Relaxed structures: P63/mmc Co(10-11) on I-42m Cu2CdSiTe4(110)

5 cells of Co(10-11) on 1 of Cu2CdSiTe4(110), with [4-51-3] along [1-11]; the film is strained by −4.4% and −4.6% in the plane and +5.0% along its normal. The learned potential PET-MAD placed the film on the substrate, for up to three pairs of terminations. DFT then relaxed up to 6 Å on each side of the interface, with the rest of the substrate held and the rest of the film rigid, and the same atoms of each slab alone.

The interface (Cd6Co70Cu12Si6Te24), relaxed in r2SCAN+rVV10:
118
Lattice="7.3118 0 0 -2.1905 6.9759 0 0 0 51.84" pbc="T T F"
Te 6.522 0.989 6.532
Cu 4.304 0.522 7.347
Te 5.471 4.468 8.475
Si 7.299 0.007 8.647
Te 2.47 0.711 8.929
Cd 3.101 3.408 9.35
Te 6.119 0.952 10.732
Cu 6.066 3.551 10.802
Cu 1.588 6.955 11.014
Te 1.244 4.426 11.152
Cd 0 0 13.11
Te 2.667 0.945 13.11
Si 2.561 3.488 13.11
Te 5.019 4.148 13.11
Te 1.278 4.43 15.097
Cu 3.656 0 15.273
Cu -1.095 3.488 15.273
Te 6.029 0.942 15.45
Si 0 0 17.437
Te 2.458 0.66 17.437
Cd 2.561 3.488 17.437
Te 5.228 4.433 17.437
Te 6.029 0.942 19.424
Cu 3.656 0 19.6
Cu -1.095 3.488 19.6
Te 1.278 4.429 19.777
Cd 0 0 21.764
Te 2.667 0.945 21.764
Si 2.561 3.488 21.764
Te 5.019 4.148 21.764
Te 1.278 4.429 23.751
Cu 3.656 0 23.927
Cu -1.095 3.488 23.927
Te 6.029 0.942 24.104
Si 0 0 26.091
Te 2.458 0.66 26.091
Cd 2.561 3.488 26.091
Te 5.228 4.433 26.091
Te 1.149 4.531 28.122
Te 6.103 0.89 28.193
Cu 6.164 3.437 28.242
Cu 3.669 0.083 28.265
Si 2.574 3.515 29.92
Te 4.94 4.317 30.346
Te 2.57 1.02 30.461
Cd 6.777 0.326 31.064
Cu 4.768 1.973 31.533
Te 0.977 4.688 31.503
Co 1.277 1.024 33.066
Co -0.59 2.435 33.105
Co 4.758 3.869 33.121
Co 2.911 5.245 33.231
Co 1.004 6.679 33.203
Co 5.385 0.614 33.468
Co 3.407 2.021 33.575
Co 1.532 3.375 33.619
Co -0.42 4.771 33.627
Co 5.055 6.205 33.57
Co 5.177 2.393 35.145
Co -0.245 0.999 35.171
Co 3.276 3.775 35.195
Co 1.374 5.185 35.212
Co -0.531 6.578 35.163
Co 3.822 0.525 35.422
Co 1.891 1.894 35.452
Co -0.004 3.303 35.464
Co 5.399 4.704 35.47
Co 3.517 6.104 35.456
Co 5.544 0.902 37.123
Co 3.639 2.289 37.115
Co 1.742 3.683 37.125
Co -0.161 5.083 37.123
Co 5.253 6.48 37.123
Co 2.287 0.437 37.413
Co 0.378 1.829 37.419
Co 5.784 3.224 37.411
Co 3.889 4.625 37.431
Co 1.992 6.022 37.413
Co 4.034 0.835 39.067
Co 2.133 2.23 39.067
Co 0.233 3.625 39.067
Co 5.644 5.021 39.067
Co 3.744 6.416 39.067
Co 0.758 0.357 39.396
Co 6.17 1.753 39.396
Co 4.269 3.148 39.396
Co 2.369 4.543 39.396
Co 0.468 5.938 39.396
Co 2.516 0.76 41.045
Co 0.615 2.155 41.045
Co 6.027 3.55 41.045
Co 4.126 4.945 41.045
Co 2.226 6.34 41.045
Co 6.552 0.282 41.374
Co 4.652 1.677 41.374
Co 2.751 3.072 41.374
Co 0.851 4.468 41.374
Co -1.05 5.863 41.374
Co 0.998 0.684 43.023
Co 6.409 2.079 43.023
Co 4.509 3.475 43.023
Co 2.608 4.87 43.023
Co 0.708 6.265 43.023
Co 5.035 0.206 43.352
Co 3.134 1.602 43.352
Co 1.234 2.997 43.352
Co -0.667 4.392 43.352
Co 4.745 5.787 43.352
Co 6.792 0.609 45.001
Co 4.892 2.004 45.001
Co 2.991 3.399 45.001
Co 1.091 4.794 45.001
Co -0.81 6.189 45.001
Co 3.517 0.131 45.33
Co 1.616 1.526 45.33
Co -0.284 2.921 45.33
Co 5.127 4.317 45.33
Co 3.227 5.712 45.33

The strained slab of P63/mmc Co(10-11) alone (Co70), relaxed in r2SCAN+rVV10:
70
Lattice="7.3118 0 0 -2.1905 6.9759 0 0 0 25.6" pbc="T T F"
Co 1.254 1.042 6.754
Co -0.646 2.438 6.754
Co 4.765 3.833 6.754
Co 2.865 5.228 6.754
Co 0.964 6.623 6.754
Co 5.331 0.619 7.063
Co 3.43 2.014 7.063
Co 1.53 3.409 7.063
Co -0.371 4.804 7.063
Co 5.041 6.199 7.063
Co -0.253 0.981 8.73
Co 5.158 2.376 8.73
Co 3.258 3.771 8.73
Co 1.357 5.166 8.73
Co -0.543 6.561 8.73
Co 3.796 0.52 9.003
Co 1.895 1.915 9.003
Co -0.005 3.31 9.003
Co 5.406 4.706 9.003
Co 3.506 6.101 9.003
Co 5.536 0.898 10.686
Co 3.635 2.294 10.686
Co 1.735 3.689 10.686
Co -0.166 5.084 10.686
Co 5.246 6.479 10.686
Co 2.276 0.442 10.98
Co 0.376 1.837 10.98
Co 5.787 3.232 10.98
Co 3.886 4.628 10.98
Co 1.986 6.023 10.98
Co 4.03 0.839 12.635
Co 2.129 2.235 12.635
Co 0.229 3.63 12.635
Co 5.64 5.025 12.635
Co 3.74 6.42 12.635
Co 0.755 0.362 12.965
Co 6.166 1.757 12.965
Co 4.266 3.152 12.965
Co 2.365 4.547 12.965
Co 0.465 5.942 12.965
Co 2.512 0.764 14.613
Co 0.612 2.159 14.613
Co 6.023 3.554 14.613
Co 4.123 4.949 14.613
Co 2.222 6.345 14.613
Co 6.549 0.286 14.943
Co 4.648 1.681 14.943
Co 2.748 3.077 14.943
Co 0.847 4.472 14.943
Co -1.053 5.867 14.943
Co 0.994 0.688 16.591
Co 6.406 2.084 16.591
Co 4.505 3.479 16.591
Co 2.605 4.874 16.591
Co 0.705 6.269 16.591
Co 5.031 0.211 16.921
Co 3.131 1.606 16.921
Co 1.23 3.001 16.921
Co -0.67 4.396 16.921
Co 4.741 5.792 16.921
Co 6.788 0.613 18.569
Co 4.888 2.008 18.569
Co 2.988 3.403 18.569
Co 1.087 4.799 18.569
Co -0.813 6.194 18.569
Co 3.513 0.135 18.899
Co 1.613 1.53 18.899
Co -0.288 2.926 18.899
Co 5.124 4.321 18.899
Co 3.223 5.716 18.899
